Relaxed point defects in CuBS2 (Pca21)

Each is one defect in a periodic cell, named by the atoms that it adds and removes. Nearby atoms may have rearranged, and its site needn't be the most stable one. Unless it was free, the lattice is the bulk crystal's, which may come from another functional.

One interstitial S atom (B32Cu32S65, charge -1, atomic moments summing to 0.8 μB), loosely relaxed in r2SCAN:
129
Lattice="0 7.0177 -11.1938 0 7.0177 11.1938 11.4721 7.0177 0" pbc="T T T"
S 1.978 8.088 -9.273
S 10.751 12.858 -9.209
S 5.232 9.821 -8.938
S 8.123 11.211 -8.945
Cu 4.145 7.871 -8.456
B 7.093 9.65 -8.404
Cu 1.366 6.116 -8.312
S 7.194 9.464 -6.466
S 1.452 9.467 -6.432
S 4.319 11.562 -6.428
S 10.055 11.552 -6.441
S 4.582 7.721 -6.177
S 7.471 13.341 -6.194
S 10.34 14.738 -6.209
S 1.736 6.308 -6.12
Cu 6.41 11.399 -5.654
Cu 0.648 4.369 -5.609
B 3.62 6.143 -5.602
B 0.735 7.889 -5.607
B 6.462 7.892 -5.616
Cu 3.52 9.645 -5.583
B 9.347 13.168 -5.647
Cu 9.232 9.663 -5.546
S 6.51 8.102 -3.654
S 3.678 13.002 -3.652
S 9.404 13.019 -3.682
S 6.542 15.112 -3.665
S 3.659 5.969 -3.63
S 0.78 8.082 -3.639
S 0.518 4.211 -3.375
S 6.263 11.265 -3.43
S 9.126 16.86 -3.389
S 3.391 9.843 -3.349
S 9.114 9.879 -3.312
S 0.535 11.23 -3.349
Cu 1.542 6.128 -2.768
B 1.534 9.66 -2.805
B 7.214 9.708 -2.803
B 4.426 11.427 -2.831
B 10.131 11.448 -2.838
Cu 7.308 13.171 -2.784
Cu 10.143 14.952 -2.774
B 7.284 16.679 -2.806
B 10.151 18.41 -2.818
Cu 7.277 6.122 -2.655
Cu 4.411 7.919 -2.742
Cu 1.607 13.134 -2.71
Cu 4.477 14.941 -2.73
Cu 10.385 8.139 -2.476
S 8.721 7.275 -1.285
S 1.7 2.464 -0.918
S 1.422 9.487 -0.86
S 6.956 9.6 -0.88
S 4.429 11.623 -0.929
S 10.022 11.656 -0.897
S 7.216 16.52 -0.876
S 10.045 18.598 -0.863
S 4.208 4.493 -0.842
S 1.124 6.329 -0.551
S 7.061 13.308 -0.559
S 9.802 14.809 -0.551
S 3.91 7.685 -0.531
S 1.465 13.085 -0.471
S 4.226 14.7 -0.549
S 6.552 6.291 -0.432
S 10.862 7.805 -0.144
B 7.506 7.959 -0.113
B 5.182 13.212 -0.112
B 2.084 7.9 -0.009
Cu 4.895 9.648 0.036
Cu 8.018 11.328 0.011
B 10.725 13.219 -0.024
B 7.929 14.936 -0.032
Cu 5.153 16.669 0.009
Cu 10.856 16.726 0.013
Cu 7.928 18.471 0.018
B 11.09 19.953 0.01
B 1.268 0.883 0.091
Cu 2.155 4.426 0.092
B 4.778 6.078 0.058
Cu 11.304 10.221 0.084
Cu 2.524 11.155 0.074
S 7.838 8.089 1.847
S 5.009 12.961 1.934
S 7.846 15.101 1.946
S 4.884 5.932 2.01
S 2.094 8.068 1.968
S 10.695 13.012 1.953
S 5.26 9.83 2.246
S 8.121 11.228 2.233
S 2.361 4.181 2.303
S 10.973 9.89 2.27
S 2.413 11.207 2.285
S 11.001 16.81 2.257
Cu 9.942 7.872 2.709
B 1.322 2.616 2.843
B 4.207 4.358 2.846
Cu 1.33 6.124 2.842
Cu 7.065 6.145 2.764
Cu 4.205 7.924 2.845
B 1.376 9.636 2.82
B 7.121 9.636 2.757
B 4.279 11.409 2.809
B 9.961 11.438 2.802
Cu 7.081 13.149 2.838
B 9.991 18.359 2.82
Cu 9.936 14.929 2.863
S 7.208 9.466 4.701
S 4.351 11.579 4.749
S 10.07 11.584 4.718
S 1.461 9.464 4.752
S 4.601 7.718 5.046
S 1.72 6.309 5.062
S 7.462 13.324 5.052
S 10.326 14.757 5.073
Cu 0.645 4.363 5.609
B 3.611 6.141 5.599
B 0.737 7.885 5.602
B 6.493 7.897 5.568
Cu 3.536 9.665 5.569
Cu 9.27 9.659 5.567
Cu 6.407 11.372 5.61
B 9.363 13.147 5.573
S 9.472 12.957 7.476
S 0.839 8.061 7.575
S 3.411 9.835 7.789
S 6.256 11.241 7.858
B 1.554 9.665 8.366
B 4.377 11.398 8.4

One interstitial Cu atom (B32Cu33S64, charge +1), relaxed in r2SCAN:
129
Lattice="0 7.0177 -11.1938 0 7.0177 11.1938 11.4721 7.0177 0" pbc="T T T"
S 10.644 12.894 -9.256
S 2.186 8.119 -9.228
S 5.245 9.836 -8.955
S 8.097 11.197 -8.943
Cu 1.312 6.14 -8.383
B 7.09 9.634 -8.398
B 9.927 11.318 -8.36
Cu 4.296 7.887 -8.33
S 7.17 9.465 -6.459
S 4.312 11.581 -6.461
S 1.455 9.487 -6.443
S 10.044 11.56 -6.447
S 1.702 6.316 -6.158
S 4.57 7.73 -6.126
S 7.437 13.325 -6.148
S 10.308 14.738 -6.132
Cu 0.635 4.372 -5.605
B 3.585 6.141 -5.612
B 0.725 7.894 -5.608
B 6.455 7.89 -5.599
Cu 3.509 9.677 -5.586
Cu 9.225 9.658 -5.584
Cu 6.365 11.378 -5.594
B 9.312 13.15 -5.611
S 3.639 12.974 -3.654
S 9.36 12.979 -3.653
S 6.502 15.092 -3.652
S 3.625 5.96 -3.647
S 0.763 8.072 -3.644
S 6.499 8.071 -3.634
S 0.485 4.21 -3.368
S 3.356 9.837 -3.354
S 9.088 9.832 -3.352
S 0.485 11.219 -3.363
S 6.227 11.223 -3.362
S 9.086 16.844 -3.379
Cu 1.525 6.126 -2.766
Cu 4.391 7.907 -2.768
B 1.504 9.65 -2.812
B 7.233 9.651 -2.807
B 4.378 11.399 -2.807
B 10.104 11.406 -2.825
Cu 1.536 13.138 -2.803
Cu 7.262 13.144 -2.771
Cu 4.403 14.928 -2.789
Cu 10.128 14.927 -2.773
B 7.237 16.669 -2.815
B 10.102 18.403 -2.826
S 1.453 2.46 -0.9
S 4.293 4.564 -0.869
S 1.419 9.465 -0.873
S 7.161 9.474 -0.866
S 4.301 11.577 -0.868
S 10.007 11.622 -0.885
S 7.161 16.487 -0.873
S 10.014 18.547 -0.889
S 4.032 7.724 -0.552
S 9.761 7.708 -0.571
S 1.198 13.286 -0.584
S 6.91 13.32 -0.556
S 4.069 14.746 -0.575
S 9.764 14.754 -0.556
S 1.163 6.307 -0.55
S 6.905 6.301 -0.548
B 2.207 14.909 -0.078
B 10.727 20.102 -0.058
Cu 2.238 4.367 0.005
B 5.015 6.142 -0.017
B 2.15 7.89 -0.021
B 7.861 7.894 -0.014
Cu 5.105 9.666 0.004
Cu 10.88 9.814 -0.035
Cu 2.256 11.344 0.005
Cu 7.969 11.374 0.004
B 5.032 13.152 -0.025
B 10.75 13.184 -0.018
B 7.881 14.908 -0.019
Cu 5.114 16.699 0.003
Cu 10.844 16.673 0.012
Cu 7.968 18.385 0.012
Cu 0.075 0.835 1.136
S 4.977 5.959 1.95
S 2.112 8.08 1.947
S 7.825 8.081 1.947
S 4.97 12.97 1.941
S 10.708 12.989 1.952
S 7.84 15.084 1.952
S 2.387 4.242 2.245
S 5.24 9.838 2.238
S 2.366 11.224 2.237
S 8.105 11.23 2.232
S 10.974 16.82 2.248
S 10.997 9.881 2.274
B 1.406 2.696 2.836
B 4.239 4.392 2.797
Cu 7.077 6.119 2.83
Cu 1.337 6.153 2.829
Cu 4.209 7.91 2.826
B 1.358 9.646 2.793
B 7.086 9.663 2.793
B 4.221 11.402 2.789
B 9.931 11.453 2.81
Cu 7.07 13.149 2.835
Cu 9.936 14.913 2.839
Cu 9.867 7.912 2.898
S 1.438 9.474 4.728
S 7.172 9.474 4.724
S 4.309 11.584 4.725
S 10.038 11.592 4.739
S 1.701 6.313 5.044
S 4.571 7.727 5.039
S 7.433 13.327 5.054
S 10.299 14.745 5.052
Cu 0.627 4.376 5.599
B 3.588 6.146 5.574
B 0.715 7.893 5.575
B 6.452 7.892 5.575
Cu 3.501 9.67 5.578
Cu 9.229 9.674 5.581
Cu 6.361 11.38 5.599
B 9.312 13.168 5.591
S 0.767 8.083 7.541
S 9.363 12.976 7.555
S 3.365 9.835 7.812
S 6.221 11.222 7.832
B 1.516 9.665 8.35
B 4.371 11.403 8.381
Cu 7.261 13.139 8.433
Cu 10.141 14.932 8.41

One interstitial B atom (B33Cu32S64, charge +3), loosely relaxed in r2SCAN:
129
Lattice="0 7.0177 -11.1938 0 7.0177 11.1938 11.4721 7.0177 0" pbc="T T T"
S 2.111 8.03 -9.351
S 10.861 13.287 -9.449
B 0.227 7.899 -9.321
S 5.197 9.805 -8.977
S 8.108 11.153 -8.853
B 7.019 9.599 -8.395
B 1.522 9.685 -8.356
Cu 7.118 13.142 -8.359
S 7.128 9.46 -6.463
S 4.308 11.577 -6.471
S 1.468 9.486 -6.446
S 10.136 11.64 -6.389
S 1.714 6.324 -6.131
S 4.551 7.734 -6.114
S 7.434 13.323 -6.13
S 10.292 14.747 -6.085
Cu 9.227 9.739 -5.732
Cu 0.711 4.358 -5.576
B 3.599 6.135 -5.595
B 0.73 7.9 -5.588
B 6.427 7.891 -5.584
Cu 3.507 9.687 -5.57
Cu 6.354 11.38 -5.6
B 9.266 13.183 -5.529
S 3.649 12.978 -3.668
S 3.626 5.96 -3.64
S 0.768 8.076 -3.636
S 6.489 8.07 -3.637
S 9.366 12.994 -3.592
S 6.522 15.098 -3.644
S 0.499 4.211 -3.36
S 9.075 9.856 -3.439
S 0.471 11.222 -3.409
S 6.219 11.223 -3.375
S 9.098 16.873 -3.368
S 3.352 9.834 -3.347
Cu 1.551 13.126 -2.884
Cu 4.387 7.905 -2.757
B 1.499 9.663 -2.815
B 7.228 9.655 -2.846
B 4.373 11.399 -2.82
B 10.115 11.383 -2.823
Cu 7.259 13.132 -2.771
Cu 4.42 14.929 -2.815
Cu 10.139 14.961 -2.76
B 7.248 16.686 -2.807
B 10.109 18.44 -2.825
Cu 1.524 6.129 -2.75
S 1.482 2.442 -0.929
S 4.303 4.566 -0.876
S 1.406 9.469 -0.868
S 7.149 9.469 -0.908
S 10.057 11.537 -0.859
S 4.303 11.576 -0.882
S 7.195 16.512 -0.855
S 10.07 18.658 -0.882
S 9.76 7.789 -0.681
S 1.252 13.308 -0.694
S 6.915 13.319 -0.571
S 4.11 14.75 -0.602
S 9.757 14.744 -0.552
S 1.146 6.297 -0.529
S 6.927 6.288 -0.539
S 4.028 7.72 -0.546
B 2.249 14.867 -0.235
B 10.836 20.298 -0.217
B 7.88 7.897 -0.075
Cu 7.975 11.375 -0.089
B 5.042 13.142 -0.052
Cu 2.248 4.352 -0.023
B 5.025 6.14 -0.02
B 2.14 7.886 -0.019
Cu 10.923 9.587 0.011
Cu 5.1 9.664 -0.015
Cu 2.255 11.354 -0.01
B 10.723 13.163 -0.04
B 7.874 14.904 -0.03
Cu 5.13 16.712 -0.023
Cu 10.816 16.709 -0.005
Cu 8.057 18.399 0.073
S 7.807 8.104 1.918
S 4.957 12.95 1.923
S 7.821 15.075 1.946
S 5.013 5.947 1.951
S 2.086 8.051 1.956
S 10.705 12.946 1.952
S 8.021 11.215 2.145
S 2.414 4.218 2.22
S 11.149 9.62 2.226
S 5.207 9.813 2.23
S 2.373 11.183 2.216
S 10.978 16.88 2.249
B 4.25 4.395 2.793
Cu 1.336 6.107 2.843
Cu 4.189 7.874 2.817
B 1.369 9.617 2.82
B 7.018 9.635 2.815
B 4.219 11.382 2.795
Cu 7.074 13.12 2.834
Cu 9.932 14.932 2.813
B 9.506 11.911 2.906
Cu 1.366 13.035 2.898
Cu 4.335 14.858 2.87
Cu 9.726 7.858 2.984
B 9.727 17.873 3.218
S 1.449 9.462 4.731
S 7.156 9.475 4.725
S 4.308 11.575 4.727
S 9.937 11.648 4.704
S 1.691 6.306 5.04
S 4.569 7.719 5.032
S 10.294 14.759 5.036
S 7.406 13.339 5.064
Cu 0.563 4.366 5.531
B 3.587 6.139 5.569
B 0.713 7.892 5.569
B 6.439 7.894 5.59
Cu 3.512 9.662 5.581
Cu 9.213 9.706 5.581
Cu 6.354 11.378 5.605
B 9.273 13.208 5.63
S 0.768 8.083 7.519
S 9.349 13.005 7.556
S 3.375 9.834 7.808
S 6.23 11.23 7.837
B 1.526 9.659 8.335
Cu 10.134 14.981 8.323
B 4.38 11.402 8.375
Cu 7.252 13.148 8.443

One interstitial B atom (B33Cu32S64, charge +2, atomic moments summing to 0.5 μB), relaxed in r2SCAN:
129
Lattice="0 7.0177 -11.1938 0 7.0177 11.1938 11.4721 7.0177 0" pbc="T T T"
S 10.806 13.173 -9.417
S 2.14 8.002 -9.337
B 0.251 7.744 -9.17
S 5.232 9.815 -8.963
S 8.126 11.205 -8.91
B 1.48 9.647 -8.386
B 7.073 9.624 -8.389
Cu 1.348 6.03 -8.28
Cu 4.292 7.862 -8.335
S 1.458 9.465 -6.467
S 7.165 9.469 -6.459
S 4.308 11.571 -6.471
S 10.073 11.571 -6.388
S 1.712 6.311 -6.116
S 4.56 7.734 -6.124
S 7.43 13.323 -6.138
S 10.291 14.735 -6.089
Cu 0.672 4.354 -5.587
B 3.601 6.14 -5.593
B 0.724 7.891 -5.594
B 6.441 7.9 -5.593
Cu 3.497 9.679 -5.581
Cu 9.226 9.66 -5.586
Cu 6.357 11.378 -5.598
B 9.281 13.159 -5.562
S 3.638 12.979 -3.669
S 3.632 5.961 -3.638
S 0.768 8.079 -3.64
S 6.492 8.078 -3.636
S 9.363 12.989 -3.616
S 6.512 15.098 -3.648
S 0.492 4.21 -3.363
S 3.352 9.837 -3.355
S 9.074 9.855 -3.367
S 0.475 11.223 -3.41
S 6.216 11.229 -3.369
S 9.094 16.866 -3.374
Cu 1.538 13.137 -2.861
Cu 1.525 6.126 -2.758
Cu 4.39 7.911 -2.76
B 1.499 9.664 -2.818
B 7.223 9.663 -2.82
B 4.369 11.404 -2.82
B 10.108 11.403 -2.81
Cu 7.259 13.14 -2.77
Cu 4.412 14.929 -2.81
Cu 10.136 14.951 -2.765
B 7.245 16.683 -2.814
B 10.108 18.433 -2.832
S 1.474 2.442 -0.925
S 4.302 4.565 -0.875
S 1.414 9.477 -0.873
S 7.141 9.472 -0.884
S 4.301 11.582 -0.88
S 10.038 11.575 -0.867
S 7.185 16.509 -0.866
S 10.06 18.648 -0.9
S 1.223 13.322 -0.662
S 9.758 7.787 -0.642
S 6.915 13.328 -0.564
S 4.099 14.754 -0.598
S 1.149 6.303 -0.537
S 6.917 6.299 -0.541
S 4.023 7.723 -0.549
S 9.767 14.765 -0.55
B 2.232 14.879 -0.176
B 10.806 20.283 -0.167
B 7.883 7.898 -0.058
Cu 10.89 9.656 -0.079
Cu 7.97 11.376 -0.061
Cu 2.243 4.356 -0.027
B 5.02 6.142 -0.022
B 2.137 7.892 -0.025
Cu 5.091 9.667 -0.006
Cu 2.247 11.372 -0.016
B 5.038 13.152 -0.047
B 10.726 13.175 -0.049
B 7.883 14.915 -0.03
Cu 5.129 16.709 -0.007
Cu 10.833 16.732 -0.002
Cu 8.039 18.402 0.028
S 4.988 5.949 1.946
S 2.08 8.062 1.948
S 7.811 8.101 1.934
S 10.713 12.928 1.947
S 4.968 12.958 1.926
S 7.845 15.088 1.947
S 11.146 9.565 2.148
S 2.402 4.193 2.214
S 5.212 9.821 2.235
S 2.373 11.197 2.215
S 8.03 11.23 2.173
S 10.972 16.864 2.248
B 4.244 4.385 2.79
Cu 1.34 6.104 2.829
Cu 7.087 6.131 2.832
Cu 4.183 7.885 2.816
B 1.36 9.634 2.806
B 7.031 9.644 2.815
B 4.222 11.395 2.791
Cu 7.051 13.156 2.835
Cu 9.949 14.904 2.822
B 9.598 11.798 2.892
Cu 9.767 7.89 2.964
B 9.841 18.145 3.026
S 1.448 9.467 4.724
S 7.156 9.48 4.729
S 4.308 11.582 4.726
S 9.972 11.622 4.707
S 1.697 6.305 5.031
S 4.569 7.719 5.031
S 10.3 14.752 5.035
S 7.418 13.34 5.06
Cu 0.597 4.355 5.531
B 3.587 6.137 5.565
B 0.718 7.891 5.566
B 6.443 7.893 5.584
Cu 3.509 9.665 5.574
Cu 9.216 9.69 5.578
Cu 6.356 11.387 5.605
B 9.287 13.194 5.616
S 0.763 8.085 7.518
S 9.35 12.998 7.548
S 3.371 9.836 7.804
S 6.229 11.232 7.836
B 1.524 9.657 8.344
Cu 10.132 14.961 8.349
B 4.379 11.401 8.378
Cu 7.255 13.151 8.44

S in place of one Cu atom (B32Cu31S65, charge +1), loosely relaxed in r2SCAN:
128
Lattice="0 7.0177 -11.1938 0 7.0177 11.1938 11.4721 7.0177 0" pbc="T T T"
S 2.076 8.052 -9.256
S 10.702 12.989 -9.251
S 8.151 11.239 -8.953
S 5.331 9.992 -8.676
Cu 1.326 6.117 -8.38
B 9.995 11.414 -8.401
B 7.232 9.67 -8.323
S 1.449 9.481 -6.477
S 10.066 11.595 -6.464
S 7.263 9.492 -6.404
S 4.292 11.638 -6.422
S 1.709 6.318 -6.167
S 4.587 7.748 -6.221
S 7.443 13.335 -6.151
S 10.311 14.752 -6.159
Cu 0.643 4.371 -5.592
B 3.588 6.155 -5.648
B 0.721 7.898 -5.627
B 6.489 7.906 -5.629
Cu 3.505 9.68 -5.62
Cu 9.314 9.679 -5.57
Cu 6.364 11.391 -5.594
B 9.328 13.168 -5.615
S 3.635 5.991 -3.685
S 0.76 8.073 -3.662
S 6.499 8.079 -3.662
S 6.508 15.1 -3.657
S 3.622 12.978 -3.63
S 9.368 12.983 -3.649
S 0.494 4.206 -3.357
S 3.344 9.831 -3.391
S 9.103 9.839 -3.352
S 0.477 11.22 -3.368
S 6.222 11.224 -3.363
S 9.096 16.855 -3.378
Cu 1.531 6.132 -2.778
Cu 4.394 7.922 -2.792
B 1.492 9.649 -2.824
B 7.244 9.656 -2.816
B 4.371 11.375 -2.819
B 10.113 11.409 -2.807
Cu 1.511 13.139 -2.778
Cu 7.264 13.148 -2.774
Cu 4.399 14.944 -2.795
Cu 10.131 14.936 -2.776
B 7.246 16.69 -2.831
B 10.096 18.421 -2.813
S 1.442 2.445 -0.869
S 4.344 4.603 -0.889
S 1.404 9.467 -0.886
S 7.169 9.479 -0.875
S 4.286 11.477 -0.876
S 10.035 11.587 -0.868
S 7.123 16.504 -0.911
S 9.984 18.584 -0.87
S 3.914 14.508 -0.656
S 1.165 6.304 -0.556
S 6.902 6.327 -0.557
S 9.768 7.729 -0.559
S 4.022 7.751 -0.575
S 1.102 13.285 -0.566
S 6.882 13.32 -0.563
S 9.745 14.754 -0.564
B 5.001 6.176 -0.064
Cu 2.294 4.367 -0.041
B 2.141 7.893 -0.035
B 7.891 7.901 -0.029
Cu 5.119 9.617 0.01
Cu 10.852 9.674 -0.013
Cu 2.216 11.365 -0.012
Cu 7.976 11.388 -0.011
B 5.008 13.033 -0.044
B 10.747 13.169 -0.022
B 2.052 14.855 -0.037
B 7.858 14.939 -0.041
Cu 10.828 16.689 -0.002
Cu 7.913 18.376 -0.01
B 10.707 20.163 -0.027
S 4.828 16.017 0.672
S 4.97 6.01 1.946
S 2.105 8.076 1.941
S 7.847 8.085 1.943
S 4.976 12.93 1.926
S 10.712 12.987 1.945
S 7.832 15.106 1.956
S 2.391 4.21 2.213
S 5.252 9.838 2.237
S 10.991 9.841 2.224
S 2.374 11.218 2.225
S 8.123 11.226 2.227
S 10.992 16.859 2.232
Cu 4.316 14.995 2.674
B 1.36 2.643 2.787
B 4.182 4.525 2.849
Cu 1.343 6.127 2.824
Cu 7.078 6.138 2.825
Cu 4.2 7.939 2.834
Cu 9.941 7.924 2.824
B 1.365 9.649 2.787
B 7.108 9.658 2.787
B 4.219 11.384 2.793
B 9.974 11.412 2.783
Cu 7.079 13.147 2.821
Cu 9.941 14.937 2.817
S 1.449 9.479 4.726
S 7.185 9.482 4.721
S 4.315 11.587 4.72
S 10.053 11.585 4.724
S 1.707 6.323 5.05
S 7.451 13.338 5.035
S 10.321 14.75 5.036
S 4.569 7.757 5.055
Cu 0.634 4.373 5.59
B 3.575 6.182 5.608
B 0.725 7.9 5.576
B 6.46 7.904 5.574
Cu 3.498 9.695 5.614
Cu 9.245 9.674 5.582
Cu 6.373 11.392 5.574
B 9.334 13.168 5.575
S 0.77 8.083 7.545
S 9.366 12.985 7.54
S 6.235 11.241 7.802
S 3.371 9.86 7.851
B 1.511 9.655 8.383
B 4.398 11.449 8.388
Cu 7.264 13.155 8.422
Cu 10.135 14.927 8.419

S in place of one B atom (B31Cu32S65, charge +1, atomic moments summing to 1.7 μB), loosely relaxed in r2SCAN:
128
Lattice="0 7.0177 -11.1938 0 7.0177 11.1938 11.4721 7.0177 0" pbc="T T T"
S 2.115 8.084 -9.236
S 10.715 12.991 -9.238
S 5.245 9.838 -8.914
S 8.111 11.207 -8.908
Cu 1.342 6.138 -8.367
Cu 4.215 7.904 -8.353
B 7.083 9.626 -8.374
B 9.959 11.419 -8.372
B 4.246 11.414 -8.262
S 1.44 9.459 -6.455
S 7.17 9.453 -6.442
S 10.045 11.582 -6.44
S 4.278 11.517 -6.341
S 1.687 6.308 -6.153
S 4.561 7.712 -6.142
S 7.439 13.305 -6.143
S 10.296 14.744 -6.134
Cu 0.624 4.378 -5.576
B 3.567 6.129 -5.636
B 0.706 7.89 -5.608
B 6.449 7.866 -5.617
Cu 9.227 9.668 -5.588
Cu 6.371 11.374 -5.571
B 9.315 13.158 -5.6
Cu 3.475 9.611 -5.531
S 3.595 5.908 -3.689
S 6.49 8.045 -3.649
S 0.755 8.081 -3.633
S 3.63 12.973 -3.615
S 9.364 12.969 -3.636
S 6.509 15.082 -3.647
S 9.083 9.821 -3.351
S 0.495 11.24 -3.411
S 9.105 16.858 -3.357
S 0.487 4.207 -3.347
S 3.327 9.832 -3.322
S 6.221 11.193 -3.332
B 7.235 9.619 -2.799
B 1.456 9.677 -2.803
B 4.369 11.393 -2.785
B 10.101 11.392 -2.8
Cu 1.527 13.149 -2.765
Cu 7.264 13.126 -2.766
Cu 4.41 14.909 -2.757
Cu 10.124 14.921 -2.765
B 7.247 16.663 -2.825
B 10.131 18.437 -2.85
Cu 1.518 6.136 -2.744
Cu 4.368 7.831 -2.719
S 4.282 4.549 -0.996
S 1.494 2.503 -0.87
S 7.146 9.373 -0.865
S 1.236 9.582 -0.853
S 4.283 11.606 -0.852
S 9.996 11.572 -0.863
S 7.155 16.473 -0.872
S 10.132 18.659 -0.906
S 5.217 6.422 -0.744
S 7.451 6.152 -0.634
S 3.676 8.09 -0.564
S 9.724 14.729 -0.552
S 1.101 6.357 -0.536
S 9.925 7.815 -0.542
S 6.892 13.297 -0.547
S 1.227 13.363 -0.548
S 4.068 14.785 -0.535
Cu 2.275 4.429 0.02
B 8.058 7.858 -0.033
B 1.906 8.017 0.03
Cu 5.11 9.724 0.022
Cu 10.94 9.76 0.014
Cu 7.935 11.311 -0.01
Cu 2.234 11.39 0.01
B 10.708 13.149 -0.009
B 5.019 13.177 -0.007
B 2.191 14.949 -0.004
B 7.85 14.879 -0.01
Cu 10.661 16.71 0.039
Cu 5.111 16.764 0.029
B 10.835 20.235 -0.01
Cu 8.207 18.188 0.079
S 7.852 8.027 1.937
S 1.996 8.1 1.982
S 4.964 12.969 1.955
S 10.686 12.966 1.951
S 7.823 15.073 1.958
S 4.933 5.901 2.118
S 5.235 9.804 2.25
S 10.988 9.828 2.246
S 2.365 11.222 2.243
S 8.103 11.19 2.227
S 2.395 4.194 2.277
S 10.952 16.875 2.272
B 1.367 2.638 2.802
Cu 1.334 6.104 2.838
Cu 7.017 6.092 2.829
Cu 4.154 7.864 2.803
Cu 9.944 7.913 2.847
B 7.103 9.614 2.777
B 1.323 9.673 2.823
B 4.222 11.388 2.785
B 9.955 11.387 2.784
Cu 7.069 13.113 2.824
Cu 9.93 14.927 2.816
S 7.18 9.444 4.717
S 1.424 9.491 4.748
S 4.305 11.566 4.718
S 10.043 11.573 4.713
S 7.446 13.314 5.034
S 10.312 14.753 5.029
S 1.71 6.317 5.055
S 4.569 7.697 5.058
Cu 0.633 4.366 5.55
Cu 3.505 9.634 5.538
B 9.34 13.165 5.543
B 3.587 6.119 5.621
B 0.719 7.897 5.581
B 6.453 7.87 5.572
Cu 9.227 9.675 5.598
Cu 6.37 11.366 5.556
S 9.423 12.995 7.498
S 0.765 8.081 7.551
S 3.353 9.781 7.772
S 6.232 11.209 7.799
B 4.355 11.333 8.285
Cu 7.354 13.123 8.341
B 1.512 9.655 8.372
Cu 10.149 14.931 8.421

S in place of one B atom (B31Cu32S65, charge +2, atomic moments summing to 0.8 μB), loosely relaxed in r2SCAN:
128
Lattice="0 7.0177 -11.1938 0 7.0177 11.1938 11.4721 7.0177 0" pbc="T T T"
S 2.115 8.082 -9.245
S 10.719 12.99 -9.243
S 5.249 9.854 -8.931
S 8.123 11.216 -8.931
Cu 1.342 6.14 -8.366
Cu 4.213 7.913 -8.367
B 7.097 9.64 -8.383
B 9.975 11.415 -8.387
B 4.226 11.388 -8.274
Cu 7.093 13.131 -8.323
S 1.445 9.464 -6.465
S 7.173 9.46 -6.451
S 10.051 11.58 -6.452
S 4.287 11.527 -6.35
S 1.694 6.307 -6.155
S 4.571 7.709 -6.156
S 7.446 13.309 -6.122
S 10.303 14.746 -6.14
Cu 0.629 4.372 -5.587
B 3.572 6.133 -5.639
B 0.712 7.891 -5.618
B 6.453 7.873 -5.619
Cu 3.492 9.609 -5.559
Cu 9.232 9.67 -5.596
Cu 6.372 11.37 -5.564
B 9.333 13.158 -5.602
S 3.609 5.926 -3.676
S 0.758 8.08 -3.644
S 6.475 8.061 -3.64
S 3.628 12.975 -3.614
S 9.368 12.973 -3.64
S 6.509 15.089 -3.64
S 0.486 4.201 -3.356
S 9.085 9.823 -3.359
S 0.485 11.241 -3.403
S 9.097 16.862 -3.361
S 3.325 9.853 -3.349
S 6.226 11.206 -3.336
Cu 1.518 6.128 -2.767
Cu 4.345 7.903 -2.798
B 7.242 9.633 -2.798
B 1.459 9.674 -2.823
B 4.376 11.399 -2.787
B 10.101 11.393 -2.807
Cu 1.525 13.145 -2.767
Cu 7.268 13.132 -2.761
Cu 4.412 14.915 -2.761
Cu 10.127 14.927 -2.769
B 7.244 16.673 -2.821
B 10.119 18.434 -2.841
S 4.157 4.412 -1.002
S 1.459 2.453 -0.888
S 7.167 9.417 -0.862
S 1.319 9.552 -0.872
S 4.296 11.577 -0.852
S 10.003 11.58 -0.868
S 7.155 16.491 -0.871
S 10.111 18.632 -0.894
S 7.408 6.238 -0.65
S 1.107 6.343 -0.558
S 3.78 7.955 -0.633
S 1.216 13.332 -0.553
S 9.736 14.743 -0.556
S 9.927 7.809 -0.549
S 6.898 13.312 -0.547
S 4.054 14.75 -0.548
S 4.984 6.206 -0.295
Cu 2.168 4.385 0.023
B 8.06 7.903 -0.031
B 1.957 7.974 -0.002
Cu 5.111 9.671 0.01
Cu 10.929 9.758 0.015
Cu 7.95 11.347 -0.002
Cu 2.247 11.384 0.011
B 5.026 13.157 -0.006
B 10.707 13.16 -0.013
B 2.179 14.918 -0.013
B 7.86 14.898 -0.01
Cu 5.101 16.702 0.021
Cu 10.74 16.701 0.011
Cu 8.135 18.281 0.04
B 10.826 20.217 -0.011
S 7.864 8.049 1.935
S 2.037 8.092 1.949
S 10.69 12.976 1.947
S 4.97 12.971 1.952
S 7.827 15.085 1.956
S 5.242 9.815 2.242
S 10.99 9.833 2.244
S 2.371 11.229 2.238
S 8.109 11.202 2.232
S 10.968 16.871 2.247
S 2.396 4.208 2.266
S 4.983 5.974 2.31
B 1.368 2.634 2.794
Cu 1.332 6.12 2.824
Cu 9.95 7.91 2.845
B 7.11 9.629 2.781
B 1.337 9.673 2.797
B 4.225 11.396 2.783
B 9.96 11.396 2.787
Cu 7.073 13.125 2.826
Cu 9.936 14.935 2.815
Cu 4.145 7.926 2.882
S 1.425 9.483 4.726
S 7.179 9.457 4.722
S 4.312 11.571 4.719
S 10.044 11.577 4.718
S 1.707 6.31 5.043
S 7.446 13.321 5.035
S 10.31 14.752 5.025
S 4.567 7.709 5.091
Cu 3.494 9.644 5.529
B 9.336 13.168 5.548
Cu 0.632 4.364 5.556
B 3.57 6.122 5.625
B 0.715 7.893 5.568
B 6.464 7.885 5.583
Cu 9.23 9.675 5.595
Cu 6.375 11.381 5.573
S 0.759 8.069 7.535
S 9.401 12.992 7.508
S 3.346 9.778 7.763
S 6.226 11.227 7.819
B 4.347 11.337 8.26
B 1.497 9.642 8.355
Cu 7.327 13.154 8.364
Cu 10.146 14.926 8.416
